Relaxed structures: amorphous Hf70Al30 oxynitride with 50% N

A learned potential made each cell by melting and quenching, and DFT then relaxed it at 0 K.

A cell of the glass, with its volume free (Al12Hf28N30O29), relaxed in r2SCAN+rVV10:
99
Lattice="10.7946 0 0 0 10.7946 0 0 0 10.7946" pbc="T T T"
Hf 10.685 2.448 0.016
O 1.975 2.882 0.208
N 9.532 4.095 0.31
O 10.524 9.433 0.313
Hf 7.494 3.539 0.43
N 0.918 5.842 0.441
N 5.3 10.21 0.406
Hf 7.005 0.661 0.54
Al 4.812 7.308 0.477
N 3.606 5.875 0.577
Hf 8.581 8.559 0.687
O 2.185 8.375 1.153
O 2.148 0.194 1.294
Al 0.983 9.625 1.601
O 7.209 5.041 1.765
Hf 9.751 5.748 1.771
O 0.136 2.03 1.938
N 7.256 2.18 2.042
N 7.7 10.061 1.973
Hf 2.308 2.163 2.077
Al 5.825 9.557 2.144
Hf 2.108 6.047 2.169
Al 6.826 6.693 2.311
N 5.291 7.788 2.276
N 8.523 7.365 2.456
Al 5.717 1.818 3.028
N 1.819 4.145 3.044
O 0.322 6.82 3.032
O 0.134 9.67 3.114
N 4.027 2.375 3.162
N 5.529 0.005 3.435
N 9.335 4.487 3.643
Hf 7.912 0.479 3.704
Hf 10.755 2.95 3.83
Hf 7.285 4.097 3.932
O 6.24 5.973 3.944
O 3.117 6.791 3.983
Al 4.847 7.202 3.955
Hf 9.552 8.29 3.98
N 1.78 1.594 4.13
Hf 3.717 0.421 4.414
O 9.759 1.287 4.357
N 6.844 2.132 4.567
Hf 2.881 3.43 4.723
O 8.499 9.763 4.765
Hf 0.612 0.007 4.92
N 2.472 9.759 5.022
O 4.87 3.854 5.359
Hf 1.981 7.769 5.415
O 5.481 7.938 5.384
N 8.802 7.176 5.563
Hf 9.671 5.244 5.662
O 0.135 8.808 5.658
N 0.432 3.663 5.836
Al 5.624 2.281 5.861
N 7.628 4.688 5.887
Hf 6.858 6.764 6.141
N 4.169 1.189 6.218
O 2.939 4.658 6.434
N 0.615 6.427 6.377
N 1.046 0.643 6.833
O 3.115 8.191 6.996
Al 4.59 4.382 7.124
Al 1.397 4.958 7.149
Hf 9.987 7.788 7.232
O 6.081 3.094 7.396
Hf 2.713 10.44 7.369
Hf 0.164 2.329 7.544
O 5.239 6.01 7.514
O 8.858 2.453 7.616
Al 7.754 3.94 7.623
N 8.97 5.644 7.928
O 7.084 7.893 7.985
Al 3.958 7.125 8.103
O 9.675 9.641 8.17
N 6.517 0.366 8.493
Hf 8.55 0.607 8.627
O 4.013 3.703 8.725
N 0.877 3.955 8.716
O 2.603 6.077 8.661
Hf 5.111 1.846 8.84
N 3.541 0.636 9.009
O 0.214 7.285 8.955
N 1.82 9.444 9.177
N 10.642 1.088 9.297
O 7.102 4.399 9.363
Hf 7.508 6.383 9.379
Hf 6.097 9.25 9.362
Al 0.152 10.075 9.406
Hf 10.36 5.425 9.596
N 4.169 8.178 9.65
Hf 2.727 4.494 10.047
Hf 1.895 7.515 10.069
O 7.983 9.966 10.116
O 8.438 1.791 10.369
Hf 3.3 10.19 10.53
O 5.792 2.324 10.645
N 9.045 6.676 10.679
N 6.63 7.659 10.793

A cell of the glass, with its volume free (Al13Hf29N31O31), relaxed in r2SCAN+rVV10:
104
Lattice="10.8791 0 0 0 10.8791 0 0 0 10.8791" pbc="T T T"
Hf 10.446 1.069 0.089
Al 9.301 8.667 0.145
Hf 1.138 9.297 0.146
Hf 10.344 5.866 0.2
O 4.851 9.687 0.28
N 6.217 1.15 0.608
N 8.907 4.588 0.811
O 8.711 7.105 0.788
Hf 3.96 7.613 0.83
N 5.876 6.894 0.897
N 8.952 2.08 0.975
N 10.226 9.97 1.094
N 0.843 2.204 1.229
N 3.598 1.976 1.388
Hf 7.256 5.625 1.687
O 2.023 8.367 1.667
O 6.174 3.832 1.938
Hf 4.528 0.253 2.015
N 0.473 5.212 1.985
Hf 7.307 1.953 2.196
Hf 10.234 3.358 2.233
O 3.539 6.201 2.259
Al 4.658 3.06 2.546
O 4.313 8.666 2.767
Hf 2.048 1.872 2.918
Al 2.245 5.167 2.89
Hf 9.372 9.669 3.013
N 2.753 10.863 3.092
O 8.385 0.533 3.196
Al 2.538 9.077 3.205
N 5.545 1.481 3.37
O 9.891 7.728 3.384
N 3.197 3.671 3.532
Al 10.7 6.18 3.484
O 8.508 3.069 3.604
N 6.998 6.094 3.64
Hf 5.034 6.902 3.719
O 7.584 8.934 3.799
N 0.319 2.57 3.988
O 1.387 6.025 4.206
O 9.435 5.471 4.46
N 10.397 10.312 4.6
Hf 9.59 1.311 4.792
N 1.999 8.547 4.93
Hf 7.728 4.476 4.965
Hf 8.392 7.338 4.998
O 5.84 3.634 5.084
N 3.974 5.932 5.214
Al 6.573 9.459 5.158
N 5.369 8.115 5.326
Hf 6.006 1.59 5.501
Al 0.309 9.043 5.634
O 5.307 10.614 5.595
Al 1.098 2.748 5.671
Hf 3.898 3.919 5.72
O 2.782 2.101 5.78
Hf 3.598 9.354 5.948
Hf 2.149 6.512 6.021
N 7.877 1.212 6.064
O 10.253 7.515 6.05
O 1.65 4.328 6.349
O 7.819 8.993 6.327
N 7.317 6.055 6.372
N 10.74 1.741 6.629
O 8.735 3.817 6.68
Hf 5.341 6.828 6.953
O 4.926 2.307 7.145
N 3.431 7.852 7.294
O 0.405 9.321 7.433
N 2.909 10.646 7.418
Al 3.365 1.543 7.511
O 4.246 5.031 7.563
Hf 8.924 1.992 7.757
N 1.344 6.293 8.035
Hf 0.754 0.361 8.055
Hf 8.049 5.105 8.101
Hf 10.47 7.36 8.175
Hf 7.691 9.722 8.217
O 1.991 2.336 8.338
O 9.37 0.047 8.507
Hf 0.777 4.15 8.456
N 5.738 8.395 8.527
O 8.403 7.425 8.586
N 6.209 0.113 8.848
Al 2.703 7.181 8.84
N 9.924 5.334 9.013
Hf 4.221 9.915 8.962
N 7.548 3.146 9.071
O 6.273 5.647 9.061
Al 4.601 4.985 9.294
O 3.91 1.083 9.423
N 10.301 2.511 9.373
Hf 5.815 2.038 9.611
O 4.397 3.462 10.035
O 3.69 6.294 10.03
Hf 6.796 7.461 9.973
O 2.844 8.598 9.959
N 1.326 0.24 10.063
O 1.649 4.221 10.181
N 10.799 7.898 10.182
Al 8.847 3.257 10.397
N 7.775 9.306 10.357
Hf 2.476 2.315 10.513
Al 6.457 10.447 10.686

A cell of the glass, with its volume free (Al12Hf28N30O29), relaxed in r2SCAN+rVV10:
99
Lattice="10.6074 0 0 0 10.6074 0 0 0 10.6074" pbc="T T T"
N 9.14 3.504 0.022
O 8.878 0.871 0.055
Al 5.183 2.91 0.065
Al 0.682 7.751 0.186
O 6.017 4.502 0.348
O 2.426 8.312 0.361
Hf 6.027 9.392 0.628
N 3.287 5.314 0.902
Al 6.96 5.864 0.923
Hf 2.961 0.287 0.962
Hf 9.584 9.846 1.018
N 1.215 3.533 1.06
N 0.785 0.575 1.216
N 4.132 2.11 1.38
Hf 7.951 1.98 1.528
Hf 10.041 4.639 1.558
O 7.719 8.85 1.633
Hf 4.02 7.06 1.658
O 0.058 8.227 1.809
O 4.357 9.314 1.825
O 6.403 0.413 1.912
O 8.309 5.737 2.083
Hf 2.933 3.664 2.196
O 5.859 6.421 2.251
N 8.964 0.453 2.725
N 9.338 3.116 2.775
Hf 0.172 1.543 2.919
Al 5.178 1.486 2.938
O 2.955 0.407 3.022
O 6.719 2.589 3.114
O 0.292 5.79 3.336
Al 10.276 7.544 3.323
O 3.249 7.884 3.449
Hf 7.359 9.833 3.571
O 1.633 2.905 3.675
O 3.353 5.082 3.68
Al 3.89 9.606 3.653
Hf 7.308 6.48 3.752
N 8.714 7.953 4.147
N 5.426 10.599 4.244
N 4.337 2.463 4.331
O 6.081 8.112 4.327
O 0.733 0.519 4.458
Hf 8.208 2.883 4.492
Hf 2.208 6.554 4.567
O 0.736 8.136 4.658
Al 10.323 4.772 4.807
N 8.481 5.011 4.897
Hf 2.501 1.678 5.017
O 7.869 0.678 5.191
Hf 4.473 4.277 5.237
O 6.042 5.681 5.202
O 10.155 3.004 5.295
O 2.805 9.814 5.324
Al 0.927 9.742 5.418
Hf 5.819 1.269 5.835
O 6.461 3.236 5.86
N 0.7 5.73 6.014
N 3.529 6.374 6.056
Hf 5.387 7.457 6.161
Hf 9.404 7.647 6.16
N 2.956 3.5 6.431
N 10.091 9.579 6.643
N 7.562 8.475 6.713
Al 8.233 10.232 6.685
Hf 7.493 4.94 6.77
N 1.538 1.207 6.899
Al 3.459 9.917 6.948
Hf 0.109 2.723 7.244
N 4.376 0.864 7.256
Hf 2.194 5.232 7.294
N 7.058 0.735 7.633
N 4.824 8.835 7.608
N 8.815 6.353 7.674
N 8.659 3.597 7.799
N 5.993 6.091 7.841
O 2.232 9.219 8.014
Hf 3.086 2.181 8.166
Hf 0.48 10.215 8.359
Al 5.658 10.362 8.446
N 10.03 1.367 8.568
Hf 7.279 7.533 8.63
N 1.07 3.866 8.743
Hf 8.086 1.975 8.968
N 2.905 6.229 8.986
N 4.291 3.461 9.175
Hf 9.495 5.11 9.217
Hf 3.541 8.166 9.248
Hf 4.794 5.411 9.477
O 6.944 9.424 9.453
O 2.131 1.131 9.712
N 10.369 9.031 9.838
O 4.508 10.279 9.983
O 7.961 6.272 10.128
Al 1.851 4.979 10.295
O 6.629 1.986 10.42
Hf 0.351 2.102 10.396
N 5.218 7.424 10.46
N 0.285 5.972 10.568

A cell of the glass, with its volume free (Al12Hf28N30O29), relaxed in r2SCAN+rVV10:
99
Lattice="10.6883 0 0 0 10.6883 0 0 0 10.6883" pbc="T T T"
N 2.736 7.491 0.006
N 10.167 9.686 0.033
N 8.169 1.732 0.141
O 2.375 10.295 0.26
N 10.624 6.917 0.473
Al 2.256 1.317 0.589
Hf 4.592 6.4 0.564
N 6.649 5.724 0.844
O 5.112 8.472 0.863
O 8.032 8.48 0.944
Hf 7.141 3.523 0.998
Hf 1.183 8.666 1.003
Hf 9.947 2.341 1.066
Hf 1.502 5.673 1.236
Al 3.712 3.288 1.43
O 0.372 4.034 1.544
N 3.487 5.091 1.723
O 2.494 2.192 2.109
O 5.358 3.291 2.17
Hf 9.156 9.926 2.156
Hf 7.288 7.101 2.326
N 8.615 3.342 2.359
O 2.718 8.446 2.422
Al 4.457 8.536 2.546
N 10.336 1.084 2.639
O 5.278 6.951 2.81
N 0.153 8.924 2.883
O 7.691 0.484 2.979
Hf 10.057 4.572 3.276
N 0.782 6.086 3.31
O 2.691 0.041 3.426
Hf 4.79 4.913 3.472
N 8.474 5.909 3.604
N 8.192 8.633 3.573
O 5.174 9.748 3.555
Hf 1.316 1.557 3.901
Hf 8.719 1.942 3.945
Hf 9.839 7.487 4.084
Hf 1.863 9.084 4.266
N 3.244 4.279 4.538
Al 4.112 0.172 4.602
O 3.217 7.412 4.594
N 10.491 3.08 4.712
O 7.252 3.398 4.725
Hf 6.975 10.01 4.663
O 5.695 5.83 5.047
Hf 2.04 5.861 5.081
O 3.159 1.589 5.225
N 0.889 0.154 5.382
O 0.662 7.843 5.495
N 5.591 0.632 5.612
N 8.346 0.779 5.66
Hf 7.48 5.271 5.668
O 3.48 9.603 5.786
Al 3.412 3.157 6.022
O 0.355 5.427 6.181
O 8.782 6.791 6.154
Hf 4.49 7.687 6.208
N 6.391 8.66 6.203
Hf 6.629 2.196 6.307
Al 0.266 3.665 6.46
Hf 9.964 10.683 6.694
Al 2.216 0.78 6.779
N 3.378 6.01 6.893
Al 10.412 7.209 6.884
N 1.867 2.816 6.992
N 4.91 3.336 7.115
O 9.473 8.841 7.113
O 7.801 3.87 7.208
O 6.415 6.07 7.436
Al 7.8 7.998 7.447
Hf 5.421 10.167 7.49
Al 4.85 5.122 7.62
O 3.708 0.818 7.862
O 1.017 0.102 8.01
N 6.744 1.313 8.177
N 10.312 3.661 8.239
N 4.125 8.518 8.198
O 0.702 7.019 8.301
O 9.312 0.791 8.552
O 7.125 9.232 8.59
Hf 8.473 2.795 8.826
Hf 2.655 6.612 8.793
Hf 4.919 2.111 8.978
Hf 1.45 3.15 8.989
N 8.607 6.959 9.002
N 4.682 5.662 9.403
Al 0.078 0.253 9.508
Hf 7.038 5.575 9.476
Hf 10.22 5.559 9.494
O 6.319 3.484 9.708
Hf 7.313 0.113 9.804
N 1.626 4.977 9.836
N 5.29 0.213 9.962
Hf 3.969 9.309 10.087
N 8.657 4.367 10.229
N 0.744 1.749 10.357
Al 9.28 8.042 10.418
O 3.455 2.504 10.485
